Relaxed structures: P21/c Co2Al9(001) on Pm-3m NdCd(100)

2 cells of Co2Al9(001) on 5 of NdCd(100), with [1-10] along [012]; the film is strained by −1.4% and −2.8% in the plane and +1.4% along its normal. The learned potential PET-MAD placed the film on the substrate, for up to three pairs of terminations. DFT then relaxed up to 6 Å on each side of the interface, with the rest of the substrate held and the rest of the film rigid, and the same atoms of each slab alone.

The interface (54 Al, 20 Cd, 12 Co and 20 Nd atoms), relaxed in r2SCAN+rVV10:
106
Lattice="3.8227 7.6454 0 -7.6454 3.8227 0 0 0 40.32" pbc="T T F"
Cd -1.906 1.904 6.521
Cd -5.729 5.727 6.521
Cd -1.906 5.727 6.521
Cd 1.917 5.727 6.521
Cd -1.906 9.55 6.521
Nd -3.82 3.816 8.431
Nd 0.003 3.816 8.431
Nd -3.82 7.639 8.431
Nd 0.003 7.639 8.431
Nd -3.82 11.461 8.431
Cd -1.905 1.912 10.458
Cd -5.728 5.735 10.458
Cd -1.905 5.735 10.458
Cd 1.918 5.735 10.458
Cd -1.905 9.557 10.458
Nd 0 0 12.483
Nd -3.823 3.823 12.483
Nd 0 3.823 12.483
Nd -3.823 7.645 12.483
Nd 0 7.645 12.483
Cd -1.911 1.911 14.394
Cd -5.734 5.734 14.394
Cd -1.911 5.734 14.394
Cd 1.911 5.734 14.394
Cd -1.911 9.557 14.394
Nd -0.025 3.882 16.226
Nd -3.834 3.831 16.283
Nd -3.883 7.587 16.291
Nd 0.092 7.653 16.262
Nd -3.8 11.415 16.311
Cd -1.688 1.916 18.138
Cd -1.799 5.889 18.142
Cd -2.039 9.344 18.137
Cd 1.869 5.567 18.326
Cd -5.987 5.957 18.279
Nd -3.949 3.883 19.62
Nd 0.178 7.811 20.05
Nd -3.805 11.256 20.193
Nd -0.194 3.85 20.328
Nd -3.774 7.58 20.357
Co 1.706 6.157 21.775
Al -5.908 5.357 22.022
Co -3.954 4.109 22.067
Al -1.253 9.757 22.194
Al -0.548 6.283 22.605
Al 1.619 3.999 22.779
Al 2.178 8.25 22.762
Al -1.897 3.6 22.909
Al -3.871 9.439 22.919
Al -3.56 6.23 22.982
Co -0.073 2.245 23.42
Co -2.054 7.942 23.456
Al -3.939 4.026 24.536
Al 1.811 6.073 24.567
Al -7.525 4.036 24.772
Al -5.779 5.997 24.844
Al -0.05 7.973 24.788
Al -0.02 4.069 24.881
Al -1.938 9.72 24.931
Al -1.871 5.959 24.974
Al -1.801 2.08 25.237
Al -3.801 7.843 25.252
Co -5.644 4.005 26.27
Co 0.109 5.955 26.288
Al -3.975 2.407 26.838
Al 1.71 4.303 26.881
Al -3.951 5.57 26.862
Al 1.784 7.511 26.88
Al 0.454 1.857 27.102
Al -1.486 4.376 27.144
Al -1.432 7.638 27.121
Al -3.424 10.126 27.143
Co -1.803 2.107 27.737
Co -3.714 7.841 27.737
Al -5.657 3.974 28.787
Al 0.077 5.885 28.787
Al -0.728 0.415 29.133
Al -3.024 3.516 29.139
Al 2.71 5.428 29.139
Al -2.639 6.15 29.133
Al -5.321 6.634 29.089
Al 0.413 8.545 29.089
Al -0.378 3.1 29.538
Al -2.289 8.834 29.538
Co -4.233 4.966 30.491
Co 1.501 6.878 30.491
Al -4.576 2.703 31.182
Al 1.158 4.614 31.182
Al -6.508 5.205 31.172
Al -0.774 7.116 31.172
Al -2.095 1.48 31.332
Al -4.007 7.214 31.332
Al -1.998 4.694 31.363
Al -3.909 10.428 31.363
Co -0.425 3.022 32.117
Co -2.336 8.756 32.117
Al -4.255 4.919 32.921
Al 1.479 6.83 32.921
Al -0.372 1.02 33.425
Al -2.283 6.755 33.425
Al -6.05 6.865 33.377
Al -0.316 8.776 33.377
Al -2.383 3.042 33.527
Al -6.111 3.085 33.484
Al -0.377 4.997 33.484
Al -4.294 8.776 33.527

The strained slab of P21/c Co2Al9(001) alone (54 Al and 12 Co atoms), relaxed in r2SCAN+rVV10:
66
Lattice="3.8227 7.6454 0 -7.6454 3.8227 0 0 0 25.6" pbc="T T F"
Co -3.998 4.14 7.095
Co 1.736 6.051 7.095
Al -6.08 4.942 7.222
Al -0.346 6.853 7.222
Al 0.899 3.988 7.252
Al -1.012 9.722 7.252
Al -1.965 3.302 7.535
Al -3.239 6.212 7.481
Al 2.495 8.124 7.481
Al -3.877 9.036 7.535
Co -0.107 2.224 8.379
Co -2.019 7.958 8.379
Al -3.88 4.11 9.415
Al 1.854 6.021 9.415
Al 0.075 0.261 9.843
Al -1.836 5.995 9.843
Al -5.761 6.05 9.758
Al -0.027 7.962 9.758
Al -0.014 4.018 9.862
Al -1.925 9.752 9.862
Al -1.839 2.088 10.153
Al -3.75 7.822 10.153
Co -5.629 4.031 11.211
Co 0.105 5.943 11.211
Al -3.957 2.443 11.753
Al 1.778 4.354 11.753
Al -3.933 5.587 11.767
Al 1.801 7.498 11.767
Al 0.491 1.907 12.036
Al -1.42 7.641 12.036
Al -1.494 4.382 12.06
Al -3.405 10.116 12.06
Co -1.78 2.102 12.655
Co -3.691 7.836 12.655
Al -5.633 3.969 13.705
Al 0.101 5.88 13.705
Al -5.298 6.629 14.007
Al 0.436 8.54 14.007
Al -0.704 0.41 14.051
Al -3.001 3.511 14.057
Al -2.615 6.144 14.051
Al -4.912 9.245 14.057
Al -0.354 3.095 14.457
Al -2.265 8.829 14.457
Co -4.209 4.961 15.409
Co 1.525 6.872 15.409
Al -4.553 2.697 16.101
Al 1.181 4.609 16.101
Al -6.484 5.199 16.09
Al -0.75 7.111 16.09
Al -2.072 1.475 16.251
Al -1.975 4.689 16.281
Al -3.983 7.209 16.251
Al -3.886 10.423 16.281
Co -0.401 3.017 17.035
Co -2.313 8.751 17.035
Al -4.231 4.913 17.84
Al 1.503 6.825 17.84
Al -0.348 1.015 18.343
Al -2.259 6.749 18.343
Al -6.027 6.86 18.295
Al -0.293 8.771 18.295
Al -2.359 3.037 18.445
Al -6.088 3.08 18.403
Al -0.354 4.992 18.403
Al -4.271 8.771 18.445

The interface (54 Al, 20 Cd, 12 Co and 20 Nd atoms), relaxed in r2SCAN+rVV10:
106
Lattice="3.8227 7.6454 0 -7.6454 3.8227 0 0 0 40.96" pbc="T T F"
Cd -1.906 1.904 6.633
Cd -5.729 5.727 6.633
Cd -1.906 5.727 6.633
Cd 1.917 5.727 6.633
Cd -1.906 9.55 6.633
Nd -3.82 3.816 8.542
Nd 0.003 3.816 8.542
Nd -3.82 7.639 8.542
Nd 0.003 7.639 8.542
Nd -3.82 11.461 8.542
Cd -1.905 1.912 10.569
Cd -5.728 5.735 10.569
Cd -1.905 5.735 10.569
Cd 1.918 5.735 10.569
Cd -1.905 9.557 10.569
Nd 0 0 12.595
Nd -3.823 3.823 12.595
Nd 0 3.823 12.595
Nd -3.823 7.645 12.595
Nd 0 7.645 12.595
Cd -1.911 1.911 14.506
Cd -5.734 5.734 14.506
Cd -1.911 5.734 14.506
Cd 1.911 5.734 14.506
Cd -1.911 9.557 14.506
Nd -0.032 0.019 16.308
Nd -3.871 3.778 16.373
Nd 0.069 3.872 16.405
Nd 0.011 7.73 16.405
Nd -3.821 7.559 16.465
Cd -1.825 5.619 18.174
Cd -1.61 1.941 18.323
Cd 2.034 5.752 18.33
Cd -2.28 9.727 18.34
Cd -5.962 5.682 18.385
Nd -3.786 3.69 19.891
Nd -0.218 7.837 19.956
Nd -3.608 7.345 20.347
Nd 0.124 4.089 20.625
Nd 3.68 7.674 20.601
Al -5.253 5.399 22.181
Al -2.532 1.999 22.262
Al -1.474 9.954 22.252
Al -2.616 4.735 22.541
Al 1.102 6.833 22.545
Al -1.71 7.213 22.805
Al -5.04 8.157 22.859
Al -0.024 1.931 23.056
Al -3.752 10.465 23.483
Al -0.031 4.591 23.555
Co -3.735 6.356 24.021
Co 2.147 8.277 24.18
Al -4.229 4.119 24.646
Al -0.194 8.665 24.596
Al 1.755 6.045 25.023
Al -5.918 6.672 24.958
Al -1.624 2.907 25.075
Al -3.419 8.438 25.092
Al -1.569 6.052 25.181
Al -7.266 4.389 25.384
Co -1.871 10.2 25.582
Co 0.102 4.464 25.86
Al 1.996 8.273 26.747
Al -3.667 6.305 26.757
Al -3.658 2.544 27.039
Al -1.574 8.203 27.069
Al 0.281 2.467 27.224
Al -5.462 4.37 27.182
Al 2.109 4.448 27.185
Al 0.232 6.297 27.222
Al -1.613 4.364 27.522
Al -3.515 10.09 27.459
Co -5.371 6.285 28.565
Co 0.363 8.197 28.565
Al -1.753 2.085 29.124
Al -3.73 4.658 29.127
Al 2.004 6.569 29.127
Al -3.664 7.819 29.124
Al 0.749 4.113 29.426
Al -1.163 9.847 29.426
Al -6.921 4.702 29.463
Al -1.187 6.613 29.463
Co -1.534 4.329 29.999
Co -3.445 10.063 29.999
Al -5.39 6.218 31.031
Al 0.344 8.129 31.031
Al -3.079 3.101 31.325
Al -4.99 8.835 31.325
Al -0.421 2.615 31.41
Al -2.763 5.717 31.442
Al 2.971 7.629 31.442
Al -2.333 8.348 31.41
Al -5.804 3.423 31.739
Al -0.07 5.334 31.739
Co -2.035 1.444 32.799
Co -3.946 7.178 32.799
Al 1.569 3.911 33.595
Al -4.684 5.152 33.633
Al 1.05 7.063 33.633
Al -0.343 9.645 33.595
Al -1.54 3.47 33.817
Al -3.452 9.204 33.817
Al -0.072 0.872 33.911
Al -1.983 6.606 33.911
Co -5.932 3.339 34.054
Co -0.198 5.25 34.054

The strained slab of P21/c Co2Al9(001) alone (54 Al and 12 Co atoms), relaxed in r2SCAN+rVV10:
66
Lattice="3.8227 7.6454 0 -7.6454 3.8227 0 0 0 25.6" pbc="T T F"
Al -5.279 5.236 7.107
Al 0.455 7.147 7.107
Al -2.987 2.362 7.206
Al -2.496 4.856 7.186
Al 3.238 6.767 7.186
Al -4.899 8.096 7.206
Al -0.14 1.911 7.27
Al -2.051 7.645 7.27
Al 0.09 4.541 7.755
Al -1.821 10.275 7.755
Co -3.711 6.45 8.481
Co 2.023 8.362 8.481
Al -3.979 4.176 9.314
Al 1.755 6.087 9.314
Al -5.974 6.671 9.312
Al -0.24 8.582 9.312
Al -1.552 2.965 9.463
Al -7.214 4.233 9.484
Al -1.48 6.144 9.484
Al -3.464 8.699 9.463
Co 0.132 4.511 10.174
Co -1.78 10.245 10.174
Al -3.655 6.411 11.089
Al 2.079 8.322 11.089
Al -3.627 2.589 11.534
Al -5.481 4.475 11.542
Al 2.107 4.501 11.534
Al 0.253 6.386 11.542
Al 0.287 2.5 11.554
Al -1.624 8.234 11.554
Al -1.576 4.447 11.882
Al -3.488 10.181 11.882
Co -5.358 6.335 12.948
Co 0.376 8.247 12.948
Al -1.74 2.135 13.507
Al -3.717 4.708 13.51
Al 2.017 6.62 13.51
Al -3.652 7.869 13.507
Al 0.761 4.163 13.809
Al -6.909 4.752 13.846
Al -1.175 6.664 13.846
Al -1.15 9.898 13.809
Co -1.521 4.379 14.382
Co -3.433 10.113 14.382
Al -5.378 6.268 15.414
Al 0.356 8.18 15.414
Al -3.066 3.151 15.708
Al -4.977 8.885 15.708
Al -0.409 2.665 15.793
Al -2.75 5.767 15.825
Al 2.984 7.679 15.825
Al -2.32 8.399 15.793
Al -5.792 3.473 16.122
Al -0.058 5.384 16.122
Co -2.022 1.494 17.182
Co -3.933 7.228 17.182
Al 1.581 3.961 17.978
Al -4.672 5.202 18.016
Al 1.062 7.113 18.016
Al -0.33 9.695 17.978
Al -1.528 3.521 18.2
Al -3.439 9.255 18.2
Al -0.059 0.922 18.294
Al -1.971 6.656 18.294
Co -5.92 3.389 18.438
Co -0.186 5.3 18.438

The interface (54 Al, 20 Cd, 12 Co and 20 Nd atoms), relaxed in r2SCAN+rVV10:
106
Lattice="3.8227 7.6454 0 -7.6454 3.8227 0 0 0 40.32" pbc="T T F"
Nd -3.824 3.816 7.071
Nd -0.001 3.816 7.071
Nd -3.824 7.638 7.071
Nd -0.001 7.638 7.071
Nd -3.824 11.461 7.071
Cd -1.911 1.907 8.907
Cd -5.733 5.729 8.907
Cd -1.911 5.729 8.907
Cd 1.912 5.729 8.907
Cd -1.911 9.552 8.907
Nd -0.001 0 10.99
Nd -3.824 3.823 10.99
Nd -0.001 3.823 10.99
Nd -3.824 7.646 10.99
Nd -0.001 7.646 10.99
Cd -1.911 1.911 12.995
Cd -5.734 5.734 12.995
Cd -1.911 5.734 12.995
Cd 1.911 5.734 12.995
Cd -1.911 9.557 12.995
Nd 0 0 14.906
Nd -3.823 3.823 14.906
Nd 0 3.823 14.906
Nd -3.823 7.645 14.906
Nd 0 7.645 14.906
Cd -2.011 1.774 16.789
Cd -5.633 5.628 16.783
Cd -2.015 5.901 16.825
Cd 2.017 5.876 16.811
Cd -1.907 9.532 16.906
Nd -0.026 3.838 18.073
Nd -4.002 4.051 19.092
Nd -3.704 7.456 19.051
Nd 3.632 7.49 19.11
Nd 0.267 7.831 19.114
Cd -1.472 5.488 20.341
Cd -1.582 2.408 20.398
Cd 1.559 5.249 20.42
Cd -6.25 6.1 20.41
Cd -1.896 9.505 20.535
Co -3.88 5.764 21.637
Co 1.934 7.678 21.657
Al -5.342 4.058 22.188
Al -4.062 9.993 22.232
Al -2.395 7.401 22.37
Al 0.279 9.161 22.378
Al -2.421 4.154 22.477
Al 0.202 6.314 22.48
Al -0.279 1.522 22.62
Al -5.334 7.336 22.626
Co -0.034 3.897 23.154
Co -1.929 9.583 23.213
Al -3.914 5.794 24.221
Al 1.863 7.72 24.206
Al -1.668 2.776 24.625
Al -4.285 3.105 24.554
Al -6.9 3.553 24.575
Al 1.389 5.093 24.582
Al -1.213 5.439 24.598
Al -3.635 8.55 24.596
Al 0.974 2.457 24.941
Al -0.989 8.135 24.909
Co -2.889 4.36 25.982
Co 2.841 6.289 25.999
Al -5.174 4.707 26.532
Al 0.553 6.635 26.548
Al -0.755 0.915 26.566
Al -2.697 6.661 26.559
Al -3.217 2.153 26.844
Al -0.62 4.147 26.833
Al -5.126 7.898 26.843
Al -2.534 9.872 26.82
Co 0.891 2.451 27.438
Co -1.02 8.185 27.438
Al -2.948 4.311 28.488
Al 2.786 6.222 28.488
Al -1.107 2.296 28.834
Al -6.755 4.264 28.79
Al -4.894 6.142 28.84
Al -1.021 6.175 28.79
Al -3.018 8.03 28.834
Al 0.84 8.054 28.84
Al 0.83 4.187 29.239
Al -1.081 9.921 29.239
Co -3.009 6.045 30.192
Co 2.725 7.957 30.192
Al -4.614 4.412 30.883
Al -1.453 4.369 30.873
Al 1.12 6.324 30.883
Al -3.365 10.102 30.873
Al 0.566 1.841 31.033
Al -1.346 7.575 31.033
Al -2.656 1.936 31.063
Al -4.568 7.67 31.063
Co 0.796 4.102 31.818
Co -1.115 9.836 31.818
Al -3.034 5.999 32.622
Al 2.7 7.911 32.622
Al -0.837 2.944 33.125
Al -6.133 3.819 33.078
Al -0.4 5.731 33.078
Al -2.748 8.678 33.125
Al -3.386 3.414 33.185
Al 2.348 5.325 33.185
Al -5.658 6.371 33.228
Al 0.076 8.282 33.228
